Relaxed surfaces of RaSrTa2O7 (Immm)

Miller indices refer to the conventional cell with roughly a = 4.0 Å, b = 7.8 Å, c = 20.9 Å. A slab's termination, or an adsorbate's site, needn't be the most stable one. Unless it was free, the lattice is the bulk crystal's, which may come from another functional.

A (100) slab (84 O, 12 Ra, 12 Sr and 24 Ta atoms), relaxed in r2SCAN with the first 44 atoms held:
132
Lattice="7.8783 0 0 0 20.7066 0 0 0 25.9164" pbc="T T F"
O 2.234 0 11.959
O 5.644 0 11.959
O 0 1.64 11.959
Ta 1.959 2.081 11.959
Ta 5.919 2.081 11.959
O 3.939 2.22 11.959
O 1.648 3.918 11.959
O 6.23 3.918 11.959
Ra 3.939 5.462 11.959
O 1.999 8.479 11.959
O 5.879 8.479 11.959
Sr 0 10.353 11.959
Sr 3.939 10.353 11.959
O 1.999 12.228 11.959
O 5.879 12.228 11.959
Ra 3.939 15.244 11.959
O 1.648 16.789 11.959
O 6.23 16.789 11.959
O 3.939 18.486 11.959
Ta 1.959 18.625 11.959
Ta 5.919 18.625 11.959
O 0 19.066 11.959
Sr 0 0 13.958
Sr 3.939 0 13.958
O 1.94 1.874 13.958
O 5.938 1.874 13.958
Ra 0 4.891 13.958
O 2.291 6.435 13.958
O 5.587 6.435 13.958
O 0 8.133 13.958
Ta 1.98 8.272 13.958
Ta 5.899 8.272 13.958
O 3.939 8.713 13.958
O 1.705 10.353 13.958
O 6.174 10.353 13.958
O 3.939 11.994 13.958
Ta 1.98 12.435 13.958
Ta 5.899 12.435 13.958
O 0 12.573 13.958
O 2.291 14.271 13.958
O 5.587 14.271 13.958
Ra 0 15.816 13.958
O 1.94 18.832 13.958
O 5.938 18.832 13.958
O 1.829 0 7.401
O 6.049 0 7.401
O 2.11 3.639 7.505
O 5.769 3.639 7.505
O 2.11 17.068 7.505
O 5.769 17.068 7.505
Ra 3.939 5.783 7.74
Ra 3.939 14.923 7.74
Ta 1.989 1.891 8.027
Ta 5.89 1.891 8.027
O 2.065 8.6 7.996
O 5.814 8.6 7.996
O 2.065 12.106 7.996
O 5.814 12.106 7.996
Ta 1.989 18.816 8.027
Ta 5.89 18.816 8.027
O 3.939 1.599 8.09
O 0 1.919 8.137
Sr 0 10.353 8.108
Sr 3.939 10.353 8.092
O 0 18.787 8.137
O 3.939 19.108 8.09
Ra 0 4.837 9.661
Ra 0 15.869 9.661
O 2.29 6.373 9.791
O 5.589 6.373 9.791
Ta 1.978 8.261 9.846
Ta 5.9 8.261 9.846
Ta 1.978 12.445 9.846
Ta 5.9 12.445 9.846
O 2.29 14.334 9.791
O 5.589 14.334 9.791
O 1.966 1.779 9.928
O 5.912 1.779 9.928
O 0 8.085 9.924
O 0 12.621 9.924
O 1.966 18.928 9.928
O 5.912 18.928 9.928
Sr 0 0 10.037
O 3.939 8.69 10.016
O 1.66 10.353 10.015
O 6.218 10.353 10.015
O 3.939 12.016 10.016
Sr 3.939 0 10.125
Sr 0 10.353 15.791
O 2.279 0 15.901
O 5.599 0 15.901
O 0 1.663 15.901
Sr 3.939 10.353 15.879
O 0 19.043 15.901
O 3.939 2.268 15.993
O 1.973 8.575 15.988
O 5.905 8.575 15.988
O 1.973 12.132 15.988
O 5.905 12.132 15.988
O 3.939 18.438 15.993
Ta 1.961 2.092 16.07
Ta 5.917 2.092 16.07
O 1.649 3.98 16.125
O 6.229 3.98 16.125
O 1.649 16.726 16.125
O 6.229 16.726 16.125
Ta 1.961 18.614 16.07
Ta 5.917 18.614 16.07
Ra 3.939 5.516 16.256
Ra 3.939 15.19 16.256
Sr 0 0 17.824
Sr 3.939 0 17.808
O 3.939 8.434 17.779
O 0 8.755 17.827
O 0 11.952 17.827
O 3.939 12.272 17.779
O 1.875 1.753 17.92
O 6.004 1.753 17.92
Ta 1.95 8.462 17.889
Ta 5.928 8.462 17.889
Ta 1.95 12.244 17.889
Ta 5.928 12.244 17.889
O 1.875 18.954 17.92
O 6.004 18.954 17.92
Ra 0 4.57 18.176
Ra 0 16.137 18.176
O 1.829 6.714 18.411
O 6.049 6.714 18.411
O 1.829 13.992 18.411
O 6.049 13.992 18.411
O 2.11 10.353 18.516
O 5.768 10.353 18.516
